Relaxed surfaces of Zr5Al3C (P63/mcm)

Miller indices refer to the conventional cell with roughly a = 8.3 Å, c = 5.6 Å. A slab's termination, or an adsorbate's site, needn't be the most stable one. Unless it was free, the lattice is the bulk crystal's, which may come from another functional.

A (10-10) slab with H added as an adsorbate (24 Al, 8 C, 1 H and 40 Zr atoms), relaxed in r2SCAN with the first 36 atoms held:
73
Lattice="5.6283 8.3173 0 -5.6283 8.3173 0 0 0 27.9775" pbc="T T F"
Al 1.407 2.485 6.24
Al -1.407 5.832 6.24
Al 1.407 10.802 6.24
Al -1.407 14.149 6.24
Zr 0 0 6.73
Zr -2.814 8.317 6.73
Zr 0 8.317 6.73
Zr 2.814 8.317 6.73
Zr -1.407 3.226 7.558
Zr 1.407 5.092 7.558
Zr -1.407 11.543 7.558
Zr 1.407 13.409 7.558
Zr 1.407 2.297 9.139
C -2.814 4.159 9.126
C 0 4.159 9.126
C 2.814 4.159 9.126
Zr -1.407 6.021 9.139
Al -4.221 7.502 9.118
Al 1.407 7.502 9.118
Al -1.407 9.133 9.118
Al 4.221 9.133 9.118
Zr 1.407 10.614 9.139
C 0 12.476 9.126
Zr -1.407 14.338 9.139
Zr -1.407 3.231 10.743
Zr 1.407 5.086 10.743
Zr -1.407 11.549 10.743
Zr 1.407 13.403 10.743
Zr 0 0 11.538
Zr -2.814 8.317 11.538
Zr 0 8.317 11.538
Zr 2.814 8.317 11.538
Al 1.407 2.492 12.024
Al -1.407 5.826 12.024
Al 1.407 10.809 12.024
Al -1.407 14.143 12.024
Al 1.407 6.657 13.44
Al -1.411 9.98 13.445
Al 4.225 9.98 13.445
Al -4.221 6.655 13.452
Zr -2.81 4.158 13.929
Zr 0.001 4.164 13.915
Zr 2.813 4.164 13.915
Zr -0.004 12.476 13.929
Zr -1.408 7.385 14.716
Zr 4.223 7.385 14.716
Zr -4.221 9.233 14.727
Zr 1.407 9.241 14.712
C 0.002 0.007 16.348
Al 1.407 3.348 16.318
Zr -4.221 6.461 16.339
Zr 1.407 6.457 16.316
C -2.816 8.325 16.348
C 0.003 8.313 16.327
C 2.812 8.313 16.327
Zr -1.411 10.178 16.333
Zr 4.225 10.178 16.333
Al 1.407 11.656 16.343
Al -1.394 4.964 16.355
Al -1.42 13.282 16.355
Zr -1.408 7.394 17.905
Zr 4.222 7.394 17.905
Zr 1.407 9.246 17.906
Zr -4.221 9.307 17.936
Zr 0.009 4.091 18.739
Zr -2.823 12.408 18.739
Zr 0.026 12.489 18.737
Zr 2.788 12.489 18.737
Al 1.407 6.628 19.215
Al -4.221 6.663 19.236
Al -1.278 9.973 19.205
Al 4.092 9.973 19.205
H 1.407 2.632 19.347

A (10-10) slab with H added as an adsorbate (24 Al, 8 C, 1 H and 40 Zr atoms), relaxed in r2SCAN with the first 36 atoms held:
73
Lattice="5.6283 8.3173 0 -5.6283 8.3173 0 0 0 27.9775" pbc="T T F"
Al 1.407 2.485 6.24
Al -1.407 5.832 6.24
Al 1.407 10.802 6.24
Al -1.407 14.149 6.24
Zr 0 0 6.73
Zr -2.814 8.317 6.73
Zr 0 8.317 6.73
Zr 2.814 8.317 6.73
Zr -1.407 3.226 7.558
Zr 1.407 5.092 7.558
Zr -1.407 11.543 7.558
Zr 1.407 13.409 7.558
Zr 1.407 2.297 9.139
C -2.814 4.159 9.126
C 0 4.159 9.126
C 2.814 4.159 9.126
Zr -1.407 6.021 9.139
Al -4.221 7.502 9.118
Al 1.407 7.502 9.118
Al -1.407 9.133 9.118
Al 4.221 9.133 9.118
Zr 1.407 10.614 9.139
C 0 12.476 9.126
Zr -1.407 14.338 9.139
Zr -1.407 3.231 10.743
Zr 1.407 5.086 10.743
Zr -1.407 11.549 10.743
Zr 1.407 13.403 10.743
Zr 0 0 11.538
Zr -2.814 8.317 11.538
Zr 0 8.317 11.538
Zr 2.814 8.317 11.538
Al 1.407 2.492 12.024
Al -1.407 5.826 12.024
Al 1.407 10.809 12.024
Al -1.407 14.143 12.024
Al -4.221 6.66 13.439
Al 1.407 6.651 13.45
Al -1.411 9.983 13.446
Al 4.225 9.983 13.446
Zr 0.017 12.472 13.899
Zr 2.797 12.472 13.899
Zr -0.018 4.17 13.951
Zr -2.796 12.487 13.951
Zr -1.403 7.393 14.717
Zr 4.218 7.393 14.717
Zr -4.221 9.238 14.702
Zr 1.407 9.244 14.728
C 0.002 0.004 16.33
Al 1.407 3.299 16.308
Al -1.495 4.979 16.332
Zr 1.407 6.438 16.332
Zr -4.221 6.465 16.316
C -2.816 8.322 16.33
Zr -1.403 10.176 16.33
Zr 4.217 10.176 16.33
Al 1.407 11.687 16.35
Al -1.319 13.297 16.332
C 0.006 8.312 16.354
C 2.808 8.312 16.354
Zr -1.425 7.389 17.908
Zr 4.239 7.389 17.908
Zr -4.221 9.255 17.904
Zr 1.407 9.28 17.923
Zr -0.014 4.16 18.633
Zr -2.8 12.478 18.633
Zr -0.003 12.47 18.769
Zr 2.817 12.47 18.769
Al -4.221 6.657 19.209
Al 1.407 6.699 19.162
Al -1.421 10.001 19.223
Al 4.235 10.001 19.223
H 1.407 5.117 19.972

A (10-10) slab with H added as an adsorbate (24 Al, 8 C, 1 H and 40 Zr atoms), relaxed in r2SCAN with the first 36 atoms held:
73
Lattice="5.6283 8.3173 0 -5.6283 8.3173 0 0 0 27.9775" pbc="T T F"
Al 1.407 2.485 6.24
Al -1.407 5.832 6.24
Al 1.407 10.802 6.24
Al -1.407 14.149 6.24
Zr 0 0 6.73
Zr -2.814 8.317 6.73
Zr 0 8.317 6.73
Zr 2.814 8.317 6.73
Zr -1.407 3.226 7.558
Zr 1.407 5.092 7.558
Zr -1.407 11.543 7.558
Zr 1.407 13.409 7.558
Zr 1.407 2.297 9.139
C -2.814 4.159 9.126
C 0 4.159 9.126
C 2.814 4.159 9.126
Zr -1.407 6.021 9.139
Al -4.221 7.502 9.118
Al 1.407 7.502 9.118
Al -1.407 9.133 9.118
Al 4.221 9.133 9.118
Zr 1.407 10.614 9.139
C 0 12.476 9.126
Zr -1.407 14.338 9.139
Zr -1.407 3.231 10.743
Zr 1.407 5.086 10.743
Zr -1.407 11.549 10.743
Zr 1.407 13.403 10.743
Zr 0 0 11.538
Zr -2.814 8.317 11.538
Zr 0 8.317 11.538
Zr 2.814 8.317 11.538
Al 1.407 2.492 12.024
Al -1.407 5.826 12.024
Al 1.407 10.809 12.024
Al -1.407 14.143 12.024
Al -4.228 6.653 13.448
Al 1.406 6.654 13.445
Al -1.41 9.971 13.448
Al 4.221 9.985 13.442
Zr 0.018 4.15 13.933
Zr -2.805 12.476 13.921
Zr -0.025 12.477 13.93
Zr 2.808 12.48 13.924
Zr -1.411 7.392 14.717
Zr 4.224 7.393 14.724
Zr -4.222 9.243 14.726
Zr 1.403 9.237 14.712
Al 1.43 3.334 16.348
Al -1.415 4.984 16.331
Zr -4.226 6.451 16.323
Zr 1.406 6.458 16.335
C -2.817 8.318 16.346
C 0.003 8.316 16.341
C 2.82 8.314 16.335
Zr -1.409 10.175 16.338
Zr 4.212 10.191 16.303
Al 1.393 11.65 16.33
C 0.001 0.006 16.352
Al -1.431 13.298 16.355
Zr -1.412 7.386 17.915
Zr 4.229 7.399 17.929
Zr -4.234 9.247 17.935
Zr 1.422 9.254 17.914
Zr 0.008 4.179 18.702
Zr 2.819 12.422 18.703
Zr -2.816 12.46 18.75
Zr 0.001 12.493 18.718
Al -4.108 6.589 19.204
Al 1.436 6.653 19.227
H 5.452 8.528 19.215
Al -1.377 9.984 19.229
Al 4.229 10.004 19.216

A (10-10) slab with S added as an adsorbate (24 Al, 8 C, 1 S and 40 Zr atoms), relaxed in r2SCAN with the first 36 atoms held:
73
Lattice="5.6283 8.3173 0 -5.6283 8.3173 0 0 0 27.9775" pbc="T T F"
Al 1.407 2.485 6.24
Al -1.407 5.832 6.24
Al 1.407 10.802 6.24
Al -1.407 14.149 6.24
Zr 0 0 6.73
Zr -2.814 8.317 6.73
Zr 0 8.317 6.73
Zr 2.814 8.317 6.73
Zr -1.407 3.226 7.558
Zr 1.407 5.092 7.558
Zr -1.407 11.543 7.558
Zr 1.407 13.409 7.558
Zr 1.407 2.297 9.139
C -2.814 4.159 9.126
C 0 4.159 9.126
C 2.814 4.159 9.126
Zr -1.407 6.021 9.139
Al -4.221 7.502 9.118
Al 1.407 7.502 9.118
Al -1.407 9.133 9.118
Al 4.221 9.133 9.118
Zr 1.407 10.614 9.139
C 0 12.476 9.126
Zr -1.407 14.338 9.139
Zr -1.407 3.231 10.743
Zr 1.407 5.086 10.743
Zr -1.407 11.549 10.743
Zr 1.407 13.403 10.743
Zr 0 0 11.538
Zr -2.814 8.317 11.538
Zr 0 8.317 11.538
Zr 2.814 8.317 11.538
Al 1.407 2.492 12.024
Al -1.407 5.826 12.024
Al 1.407 10.809 12.024
Al -1.407 14.143 12.024
Al 1.407 6.644 13.445
Al -1.4 9.984 13.442
Al 4.214 9.984 13.442
Al -4.221 6.676 13.459
Zr -0.035 4.162 13.929
Zr -2.779 12.479 13.929
Zr 0.037 12.482 13.927
Zr 2.777 12.482 13.927
Zr -1.415 7.394 14.721
Zr 4.229 7.394 14.721
Zr -4.221 9.25 14.71
Zr 1.407 9.254 14.719
Al 1.407 3.347 16.297
Zr 1.407 6.464 16.314
C -5.623 8.322 16.338
C -2.82 8.322 16.338
C -0.001 8.327 16.335
C 2.815 8.327 16.335
Zr -1.415 10.183 16.32
Zr 4.229 10.183 16.32
Al -1.443 4.967 16.357
Zr -4.221 6.458 16.372
Al 1.407 11.694 16.395
Al -1.371 13.285 16.357
Zr -1.386 7.396 17.896
Zr 4.2 7.396 17.896
Zr -4.221 9.293 17.902
Zr 1.407 9.264 17.898
Zr 0.042 4.163 18.693
Zr 2.772 4.163 18.693
Zr -2.803 4.17 18.84
Zr -0.011 12.488 18.84
Al 1.407 6.664 19.21
Al -1.466 10.003 19.196
Al 4.281 10.003 19.196
Al -4.221 6.816 19.254
S 1.407 13.425 20.767

A (10-10) slab with S added as an adsorbate (24 Al, 8 C, 1 S and 40 Zr atoms), relaxed in r2SCAN with the first 36 atoms held:
73
Lattice="5.6283 8.3173 0 -5.6283 8.3173 0 0 0 27.9775" pbc="T T F"
Al 1.407 2.485 6.24
Al -1.407 5.832 6.24
Al 1.407 10.802 6.24
Al -1.407 14.149 6.24
Zr 0 0 6.73
Zr -2.814 8.317 6.73
Zr 0 8.317 6.73
Zr 2.814 8.317 6.73
Zr -1.407 3.226 7.558
Zr 1.407 5.092 7.558
Zr -1.407 11.543 7.558
Zr 1.407 13.409 7.558
Zr 1.407 2.297 9.139
C -2.814 4.159 9.126
C 0 4.159 9.126
C 2.814 4.159 9.126
Zr -1.407 6.021 9.139
Al -4.221 7.502 9.118
Al 1.407 7.502 9.118
Al -1.407 9.133 9.118
Al 4.221 9.133 9.118
Zr 1.407 10.614 9.139
C 0 12.476 9.126
Zr -1.407 14.338 9.139
Zr -1.407 3.231 10.743
Zr 1.407 5.086 10.743
Zr -1.407 11.549 10.743
Zr 1.407 13.403 10.743
Zr 0 0 11.538
Zr -2.814 8.317 11.538
Zr 0 8.317 11.538
Zr 2.814 8.317 11.538
Al 1.407 2.492 12.024
Al -1.407 5.826 12.024
Al 1.407 10.809 12.024
Al -1.407 14.143 12.024
Al -4.2 6.644 13.445
Al 1.418 6.663 13.439
Al -1.42 9.977 13.449
Al 4.222 9.98 13.445
Zr 2.792 4.145 13.947
Zr 0.025 4.162 13.899
Zr -0.013 12.485 13.891
Zr -2.78 4.152 13.983
Zr -1.402 7.379 14.72
Zr 4.227 7.392 14.707
Zr -4.229 9.24 14.725
Zr 1.397 9.243 14.702
Zr -4.215 6.453 16.325
Zr 1.431 6.478 16.307
C -2.829 8.302 16.331
C -0.021 8.334 16.339
C 2.796 8.327 16.32
C 5.61 8.317 16.336
Zr -1.45 10.191 16.331
Zr 4.218 10.187 16.346
Al 1.332 11.64 16.315
Al -1.354 13.287 16.332
Al 1.357 3.368 16.377
Al -1.236 4.936 16.388
Zr -1.422 7.378 17.893
Zr 4.219 7.402 17.898
Zr -4.231 9.26 17.928
Zr 1.375 9.253 17.893
Zr 2.776 12.529 18.622
Zr 2.855 4.24 18.725
Zr 0.056 12.419 18.758
Zr 0.066 3.99 18.909
Al -4.291 6.622 19.218
Al 1.343 6.647 19.202
Al -1.577 9.99 19.234
Al 3.95 9.996 19.201
S -3.767 10.71 20.138

A (10-10) slab with S added as an adsorbate (24 Al, 8 C, 1 S and 40 Zr atoms), relaxed in r2SCAN with the first 36 atoms held:
73
Lattice="5.6283 8.3173 0 -5.6283 8.3173 0 0 0 27.9775" pbc="T T F"
Al 1.407 2.485 6.24
Al -1.407 5.832 6.24
Al 1.407 10.802 6.24
Al -1.407 14.149 6.24
Zr 0 0 6.73
Zr -2.814 8.317 6.73
Zr 0 8.317 6.73
Zr 2.814 8.317 6.73
Zr -1.407 3.226 7.558
Zr 1.407 5.092 7.558
Zr -1.407 11.543 7.558
Zr 1.407 13.409 7.558
Zr 1.407 2.297 9.139
C -2.814 4.159 9.126
C 0 4.159 9.126
C 2.814 4.159 9.126
Zr -1.407 6.021 9.139
Al -4.221 7.502 9.118
Al 1.407 7.502 9.118
Al -1.407 9.133 9.118
Al 4.221 9.133 9.118
Zr 1.407 10.614 9.139
C 0 12.476 9.126
Zr -1.407 14.338 9.139
Zr -1.407 3.231 10.743
Zr 1.407 5.086 10.743
Zr -1.407 11.549 10.743
Zr 1.407 13.403 10.743
Zr 0 0 11.538
Zr -2.814 8.317 11.538
Zr 0 8.317 11.538
Zr 2.814 8.317 11.538
Al 1.407 2.492 12.024
Al -1.407 5.826 12.024
Al 1.407 10.809 12.024
Al -1.407 14.143 12.024
Al -4.221 6.65 13.448
Al 1.407 6.664 13.438
Al -1.416 9.98 13.445
Al 4.23 9.98 13.445
Zr -2.795 4.161 13.931
Zr 0.021 4.157 13.923
Zr 2.793 4.157 13.923
Zr -0.019 12.478 13.931
Zr -1.408 7.387 14.714
Zr 4.222 7.387 14.714
Zr -4.221 9.24 14.733
Zr 1.407 9.246 14.704
Zr -4.221 6.457 16.335
Zr 1.407 6.481 16.306
C -2.812 8.312 16.338
C 0.001 8.331 16.325
C 2.813 8.331 16.325
Zr -1.429 10.188 16.34
Zr 4.243 10.188 16.34
Al 1.407 11.654 16.328
C -0.002 16.629 16.338
Al 1.407 3.372 16.374
Al -1.364 4.951 16.364
Al -1.45 13.269 16.364
Zr -1.408 7.389 17.895
Zr 4.222 7.389 17.895
Zr -4.221 9.267 17.944
Zr 1.407 9.266 17.891
Zr 0.04 12.468 18.729
Zr 2.774 12.468 18.729
Zr 0.008 4.133 18.822
Zr -2.822 12.45 18.822
Al -4.221 6.633 19.228
Al 1.407 6.672 19.203
Al -1.329 9.982 19.202
Al 4.143 9.982 19.202
S 1.407 2.43 20.139

A (10-10) slab (24 Al, 8 C and 40 Zr atoms), relaxed in r2SCAN with the first 36 atoms held:
72
Lattice="5.6283 8.3173 0 -5.6283 8.3173 0 0 0 27.9775" pbc="T T F"
Al 1.407 2.485 6.24
Al -1.407 5.832 6.24
Al 1.407 10.802 6.24
Al -1.407 14.149 6.24
Zr 0 0 6.73
Zr -2.814 8.317 6.73
Zr 0 8.317 6.73
Zr 2.814 8.317 6.73
Zr -1.407 3.226 7.558
Zr 1.407 5.092 7.558
Zr -1.407 11.543 7.558
Zr 1.407 13.409 7.558
Zr 1.407 2.297 9.139
C -2.814 4.159 9.126
C 0 4.159 9.126
C 2.814 4.159 9.126
Zr -1.407 6.021 9.139
Al -4.221 7.502 9.118
Al 1.407 7.502 9.118
Al -1.407 9.133 9.118
Al 4.221 9.133 9.118
Zr 1.407 10.614 9.139
C 0 12.476 9.126
Zr -1.407 14.338 9.139
Zr -1.407 3.231 10.743
Zr 1.407 5.086 10.743
Zr -1.407 11.549 10.743
Zr 1.407 13.403 10.743
Zr 0 0 11.538
Zr -2.814 8.317 11.538
Zr 0 8.317 11.538
Zr 2.814 8.317 11.538
Al 1.407 2.492 12.024
Al -1.407 5.826 12.024
Al 1.407 10.809 12.024
Al -1.407 14.143 12.024
Al 1.407 6.65 13.446
Al -4.221 6.661 13.446
Al -1.408 9.98 13.446
Al 4.222 9.98 13.446
Zr -0.01 4.159 13.933
Zr -2.804 12.476 13.933
Zr 0.008 12.477 13.918
Zr 2.807 12.477 13.918
Zr -1.408 7.394 14.716
Zr 4.222 7.394 14.716
Zr -4.221 9.244 14.713
Zr 1.407 9.241 14.718
C 0.001 0.002 16.338
Al 1.407 3.333 16.336
Al -1.43 4.976 16.344
Zr -4.221 6.461 16.329
Zr 1.407 6.455 16.33
C -2.815 8.32 16.338
C 0 8.316 16.341
C 2.815 8.316 16.341
Zr -1.407 10.178 16.329
Zr 4.221 10.178 16.329
Al -1.385 13.294 16.344
Al 1.407 11.668 16.351
Zr -1.408 7.384 17.908
Zr 4.222 7.384 17.908
Zr -4.221 9.251 17.906
Zr 1.407 9.251 17.909
Zr -2.816 4.159 18.747
Zr -0.002 4.16 18.708
Zr 2.816 4.16 18.708
Zr 0.001 12.476 18.747
Al -4.221 6.645 19.224
Al 1.407 6.636 19.223
Al -1.409 9.993 19.223
Al 4.223 9.993 19.223
